Relaxed structures: P63/mmc BN(0001) on C2/m HgCdO2(11-1)

12 cells of BN(0001) on 3 of HgCdO2(11-1), with [1-210] along [101]; the film is strained by +4.3% and +1.8% in the plane and +0.4% along its normal. The learned potential PET-MAD placed the film on the substrate, for up to three pairs of terminations. DFT then relaxed up to 6 Å on each side of the interface, with the rest of the substrate held and the rest of the film rigid, and the same atoms of each slab alone.

The interface (72 B, 24 Cd, 24 Hg, 72 N and 48 O atoms), relaxed in r2SCAN+rVV10:
240
Lattice="-3.8168 6.6349 0 -6.5992 -6.6349 0 0 0 53.76" pbc="T T F"
O -8.228 -1.385 6.934
O -4.756 -1.385 6.934
O -5.101 5.25 6.934
Hg -8.377 0.54 7.306
Hg -4.905 0.54 7.306
Hg -1.433 0.54 7.306
Cd -6.479 -2.683 7.433
Cd -3.007 -2.683 7.433
Cd -3.352 3.952 7.433
O -4.721 -4.164 7.74
O -5.066 2.471 7.74
O -1.594 2.471 7.74
O -6.471 -2.492 9.706
O -2.999 -2.492 9.706
O -3.344 4.143 9.706
Cd -4.738 -3.922 10.102
Cd -5.083 2.713 10.102
Cd -1.611 2.713 10.102
Hg -6.645 -0.592 10.176
Hg -3.173 -0.592 10.176
Hg -3.518 6.043 10.176
O -6.475 -5.328 10.644
O -6.82 1.307 10.644
O -3.348 1.307 10.644
O -8.208 -3.569 12.378
O -4.736 -3.569 12.378
O -5.081 3.066 12.378
Cd -6.47 -4.984 12.941
Hg -8.379 -1.667 12.941
Hg -4.907 -1.667 12.941
Cd -6.815 1.651 12.941
Cd -3.343 1.651 12.941
Hg -5.252 4.968 12.941
O -8.549 0.236 13.505
O -5.077 0.236 13.505
O -1.605 0.236 13.505
O -6.463 -4.563 15.21
O -6.808 2.072 15.21
O -3.336 2.072 15.21
Hg -6.634 -2.66 15.774
Hg -3.162 -2.66 15.774
Cd -8.542 0.657 15.774
Cd -5.07 0.657 15.774
Cd -1.598 0.657 15.774
Hg -3.507 3.974 15.774
O -6.804 -0.758 16.337
O -3.333 -0.758 16.337
O -3.677 5.877 16.337
O -8.536 1.078 18.043
O -5.064 1.078 18.043
O -1.592 1.078 18.043
Hg -4.889 -3.654 18.606
Cd -6.798 -0.337 18.606
Cd -3.326 -0.337 18.606
Hg -5.234 2.981 18.606
Hg -1.762 2.981 18.606
Cd -3.671 6.298 18.606
O -8.532 -1.751 19.17
O -5.06 -1.751 19.17
O -5.405 4.883 19.17
O -10.263 0.085 20.875
O -6.791 0.085 20.875
O -3.319 0.085 20.875
Hg -6.617 -4.648 21.439
Cd -8.525 -1.33 21.439
Cd -5.053 -1.33 21.439
Cd -1.581 -1.33 21.439
Hg -6.961 1.987 21.439
Hg -3.489 1.987 21.439
O -6.787 -2.745 22.002
O -3.315 -2.745 22.002
O -3.66 3.89 22.002
O -8.504 -0.971 23.742
O -1.584 -0.974 23.738
O -5.048 -0.983 23.758
Hg -5.213 0.935 24.207
Hg -1.749 0.929 24.234
Cd -6.782 -2.391 24.266
Cd -3.325 -2.406 24.272
Hg -8.692 0.928 24.255
Cd -3.644 4.262 24.264
O -5.38 2.85 24.649
O -1.892 2.829 24.75
O -5.093 -3.818 24.763
O -3.315 -2.163 26.63
O -3.671 4.583 26.584
O -6.783 -2.225 26.654
Cd -5.386 3.044 26.94
Cd -5.034 -3.585 27.044
Hg -6.96 -0.272 26.975
Hg -3.459 -0.212 26.961
Cd -1.928 3.09 27.025
O -7.133 1.672 27.161
O -3.617 1.734 27.201
Hg -3.837 6.451 27.214
O -6.76 -4.921 27.941
B -6.759 -4.971 29.546
N -6.734 -3.473 29.936
N -9.257 0.911 29.939
N -1.504 0.909 29.927
N -4.136 -3.502 29.968
B -8.011 -2.76 30.02
B -5.441 -2.766 30.014
B -2.834 -2.769 30.009
B -9.291 -0.537 30.043
B -1.51 -0.542 30.024
B -7.973 1.639 29.999
B -2.772 1.643 29.996
N -5.347 3.134 29.968
N -2.737 3.141 29.967
B -4.03 3.875 29.988
N -4.017 5.354 30.007
N -8.002 -1.28 30.076
N -5.405 -1.287 30.084
N -2.814 -1.296 30.053
B -6.694 -0.551 30.111
B -4.103 -0.555 30.111
N -6.67 0.921 30.109
N -4.086 0.916 30.112
B -5.369 1.648 30.07
N -6.776 -5.04 33.293
B -6.751 -3.565 33.289
B -4.147 -3.56 33.296
N -8.043 -2.826 33.292
N -5.442 -2.828 33.292
N -2.833 -2.831 33.292
B -5.419 -1.351 33.293
B -2.817 -1.352 33.293
B -8.022 -1.349 33.293
N -9.316 -0.615 33.292
N -6.712 -0.613 33.298
N -4.11 -0.615 33.298
N -1.508 -0.617 33.29
B -9.299 0.864 33.289
B -6.693 0.865 33.297
B -4.084 0.864 33.297
B -1.484 0.862 33.288
N -7.988 1.598 33.293
N -5.38 1.595 33.298
N -2.777 1.6 33.294
B -5.355 3.073 33.298
B -2.753 3.076 33.296
N -4.048 3.811 33.29
B -4.028 5.289 33.289
B -6.75 -5 36.545
N -6.728 -3.522 36.546
N -4.124 -3.522 36.546
B -8.023 -2.789 36.545
B -5.419 -2.789 36.545
B -2.815 -2.789 36.545
N -8 -1.311 36.546
N -5.396 -1.311 36.546
N -2.792 -1.311 36.546
B -9.295 -0.577 36.545
B -6.691 -0.577 36.545
B -4.087 -0.577 36.545
B -1.483 -0.577 36.545
N -9.273 0.901 36.546
N -6.669 0.901 36.546
N -4.065 0.901 36.546
N -1.461 0.901 36.546
B -7.963 1.635 36.545
B -5.359 1.635 36.545
B -2.755 1.635 36.545
N -5.337 3.113 36.546
N -2.733 3.113 36.546
B -4.027 3.846 36.545
N -4.005 5.324 36.546
N -6.754 -5.007 39.795
B -6.732 -3.529 39.794
B -4.128 -3.529 39.794
N -8.027 -2.796 39.795
N -5.423 -2.796 39.795
N -2.819 -2.796 39.795
B -8.005 -1.317 39.794
B -5.401 -1.317 39.794
B -2.797 -1.317 39.794
N -9.299 -0.584 39.795
N -6.695 -0.584 39.795
N -4.091 -0.584 39.795
N -1.487 -0.584 39.795
B -9.277 0.894 39.794
B -6.673 0.894 39.794
B -4.069 0.894 39.794
B -1.465 0.894 39.794
N -7.967 1.628 39.795
N -5.363 1.628 39.795
N -2.759 1.628 39.795
B -5.341 3.106 39.794
B -2.737 3.106 39.794
N -4.031 3.839 39.795
B -4.01 5.318 39.794
B -6.742 -4.991 43.196
N -6.72 -3.514 43.196
N -4.116 -3.514 43.196
B -8.014 -2.78 43.196
B -5.41 -2.78 43.196
B -2.806 -2.78 43.196
N -7.992 -1.303 43.196
N -5.388 -1.303 43.196
N -2.784 -1.303 43.196
B -9.287 -0.568 43.196
B -6.683 -0.568 43.196
B -4.079 -0.568 43.196
B -1.475 -0.568 43.196
N -9.264 0.909 43.196
N -6.66 0.909 43.196
N -4.056 0.909 43.196
N -1.452 0.909 43.196
B -7.955 1.644 43.196
B -5.351 1.644 43.196
B -2.747 1.644 43.196
N -5.329 3.121 43.196
N -2.725 3.121 43.196
B -4.019 3.855 43.196
N -3.997 5.332 43.196
N -6.774 -5.013 46.576
B -6.753 -3.536 46.574
B -4.149 -3.536 46.574
N -8.047 -2.802 46.576
N -5.443 -2.802 46.576
N -2.839 -2.802 46.576
B -8.025 -1.324 46.574
B -5.421 -1.324 46.574
B -2.817 -1.324 46.574
N -9.319 -0.59 46.576
N -6.715 -0.59 46.576
N -4.111 -0.59 46.576
N -1.507 -0.59 46.576
B -9.298 0.888 46.574
B -6.694 0.888 46.574
B -4.09 0.888 46.574
B -1.486 0.888 46.574
N -7.987 1.621 46.576
N -5.383 1.621 46.576
N -2.779 1.621 46.576
B -5.362 3.099 46.574
B -2.758 3.099 46.574
N -4.052 3.833 46.576
B -4.03 5.311 46.574

The strained slab of P63/mmc BN(0001) alone (72 B and 72 N atoms), relaxed in r2SCAN+rVV10:
144
Lattice="-3.8168 6.6349 0 -6.5992 -6.6349 0 0 0 30.24" pbc="T T F"
B -6.736 -5.035 6.713
N -6.715 -3.557 6.711
N -4.111 -3.557 6.711
B -8.009 -2.823 6.713
B -5.405 -2.823 6.713
N -7.988 -1.346 6.711
N -5.383 -1.345 6.711
N -2.78 -1.345 6.711
B -9.281 -0.612 6.713
B -6.677 -0.611 6.713
B -4.073 -0.611 6.713
B -1.469 -0.611 6.713
N -9.26 0.866 6.711
N -6.656 0.866 6.711
N -4.052 0.866 6.711
N -1.448 0.866 6.711
B -7.949 1.6 6.713
B -5.346 1.6 6.713
B -2.741 1.6 6.713
N -5.324 3.078 6.711
N -2.72 3.078 6.711
B -6.618 3.812 6.713
B -4.014 3.812 6.713
N -3.993 5.289 6.711
N -6.766 -5.052 10.095
B -6.744 -3.575 10.095
B -4.14 -3.574 10.095
N -8.038 -2.84 10.095
N -5.435 -2.84 10.095
N -2.831 -2.84 10.095
B -8.016 -1.363 10.095
B -5.412 -1.363 10.095
B -2.808 -1.363 10.095
N -9.311 -0.629 10.095
N -6.707 -0.628 10.095
N -4.103 -0.628 10.095
N -1.499 -0.629 10.095
B -9.289 0.848 10.095
B -6.685 0.849 10.095
B -4.081 0.849 10.095
B -1.476 0.849 10.095
N -7.979 1.583 10.095
N -5.375 1.583 10.095
N -2.771 1.583 10.095
B -5.353 3.061 10.095
B -2.748 3.06 10.095
N -4.043 3.794 10.095
B -4.021 5.271 10.095
B -6.76 -5.042 13.499
N -6.737 -3.564 13.499
N -4.133 -3.564 13.499
B -8.032 -2.83 13.499
B -5.428 -2.83 13.499
B -2.824 -2.83 13.499
N -8.01 -1.352 13.499
N -5.406 -1.352 13.499
N -2.802 -1.352 13.499
B -9.304 -0.619 13.499
B -6.7 -0.619 13.499
B -4.096 -0.619 13.499
B -1.492 -0.619 13.499
N -9.282 0.86 13.499
N -6.678 0.86 13.499
N -4.074 0.86 13.499
N -1.47 0.86 13.499
B -7.972 1.593 13.499
B -5.368 1.593 13.499
B -2.764 1.593 13.499
N -5.346 3.071 13.499
N -2.742 3.071 13.499
B -4.037 3.805 13.499
N -4.014 5.283 13.499
N -6.764 -5.049 16.748
B -6.742 -3.57 16.748
B -4.138 -3.57 16.748
N -8.036 -2.837 16.748
N -5.432 -2.837 16.748
N -2.828 -2.837 16.748
B -8.014 -1.359 16.748
B -5.41 -1.359 16.748
B -2.806 -1.359 16.748
N -9.308 -0.625 16.748
N -6.704 -0.625 16.748
N -4.1 -0.625 16.748
N -1.496 -0.625 16.748
B -9.286 0.853 16.748
B -6.682 0.853 16.748
B -4.078 0.853 16.748
B -1.474 0.853 16.748
N -7.976 1.586 16.748
N -5.372 1.586 16.748
N -2.768 1.586 16.748
B -5.351 3.064 16.748
B -2.747 3.064 16.748
N -4.041 3.798 16.748
B -4.019 5.276 16.748
B -6.751 -5.033 20.15
N -6.729 -3.556 20.149
N -4.125 -3.556 20.149
B -8.024 -2.821 20.15
B -5.42 -2.821 20.15
B -2.816 -2.821 20.15
N -8.001 -1.344 20.149
N -5.397 -1.344 20.149
N -2.793 -1.344 20.149
B -9.296 -0.609 20.15
B -6.692 -0.609 20.15
B -4.088 -0.609 20.15
B -1.484 -0.609 20.15
N -9.274 0.867 20.149
N -6.67 0.867 20.149
N -4.066 0.867 20.149
N -1.462 0.867 20.149
B -7.964 1.602 20.15
B -5.36 1.602 20.15
B -2.756 1.602 20.15
N -5.338 3.079 20.149
N -2.734 3.079 20.149
B -4.028 3.814 20.15
N -4.006 5.291 20.149
N -6.784 -5.055 23.529
B -6.763 -3.577 23.527
B -4.158 -3.577 23.527
N -8.056 -2.843 23.529
N -5.452 -2.843 23.529
N -2.848 -2.843 23.529
B -8.035 -1.366 23.527
B -5.431 -1.366 23.527
B -2.827 -1.365 23.527
N -9.328 -0.632 23.529
N -6.724 -0.632 23.529
N -4.12 -0.632 23.529
N -1.516 -0.632 23.529
B -9.307 0.846 23.527
B -6.703 0.846 23.527
B -4.099 0.846 23.527
B -1.495 0.846 23.527
N -7.997 1.58 23.529
N -5.393 1.58 23.529
N -2.789 1.58 23.529
B -5.371 3.058 23.527
B -2.767 3.058 23.527
N -4.061 3.792 23.529
B -4.04 5.269 23.527
